Relaxed surfaces of Cs2Ba2TiNb2O10 (Cmce)

Miller indices refer to the conventional cell with roughly a = 6.0 Å, b = 13.9 Å, c = 13.7 Å. A slab's termination, or an adsorbate's site, needn't be the most stable one. Unless it was free, the lattice is the bulk crystal's, which may come from another functional.

A (010) slab (8 Ba, 8 Cs, 8 Nb, 40 O and 4 Ti atoms), relaxed in r2SCAN:
68
Lattice="5.8718 0 0 0 13.3544 0 0 0 31.4394" pbc="T T F"
Cs 2.936 8.097 8.134
Cs 0 11.935 8.134
O 0 8.687 8.454
O 2.936 11.344 8.454
Nb 0 8.706 10.258
Nb 2.936 11.326 10.258
O 1.468 10.016 10.542
O 4.404 10.016 10.542
O 1.328 7.203 10.687
O 4.544 7.203 10.687
O 1.608 12.829 10.687
O 4.264 12.829 10.687
O 2.936 1.975 11.565
O 0 4.702 11.565
Ba 0 1.917 11.673
Ba 2.936 4.761 11.673
Ti 2.936 0.118 11.924
Ti 0 6.559 11.924
O 0 8.554 12.488
O 2.936 11.478 12.488
Ba 2.936 8.529 12.608
Ba 0 11.503 12.608
O 1.635 0.61 13.403
O 4.237 0.61 13.403
O 1.301 6.067 13.403
O 4.571 6.067 13.403
O 1.468 3.339 13.643
O 4.404 3.339 13.643
Nb 2.936 2.006 13.964
Nb 0 4.672 13.964
Cs 0 8.058 15.429
Cs 2.936 11.973 15.429
O 2.936 8.598 15.667
O 0 11.434 15.667
O 2.936 1.92 15.772
O 0 4.757 15.772
Cs 0 1.381 16.011
Cs 2.936 5.296 16.011
Nb 2.936 8.683 17.475
Nb 0 11.349 17.475
O 1.468 10.016 17.797
O 4.404 10.016 17.797
O 1.635 7.287 18.037
O 4.237 7.287 18.037
O 1.301 12.744 18.037
O 4.571 12.744 18.037
Ba 2.936 1.852 18.832
Ba 0 4.825 18.832
O 0 1.877 18.951
O 2.936 4.8 18.951
Ti 2.936 6.795 19.516
Ti 0 13.236 19.516
Ba 0 8.594 19.767
Ba 2.936 11.438 19.767
O 2.936 8.652 19.875
O 0 11.379 19.875
O 1.328 0.525 20.753
O 4.544 0.525 20.753
O 1.608 6.152 20.753
O 4.264 6.152 20.753
O 1.468 3.339 20.897
O 4.404 3.339 20.897
Nb 0 2.028 21.182
Nb 2.936 4.649 21.182
O 0 2.01 22.985
O 2.936 4.667 22.985
Cs 2.936 1.42 23.305
Cs 0 5.258 23.305
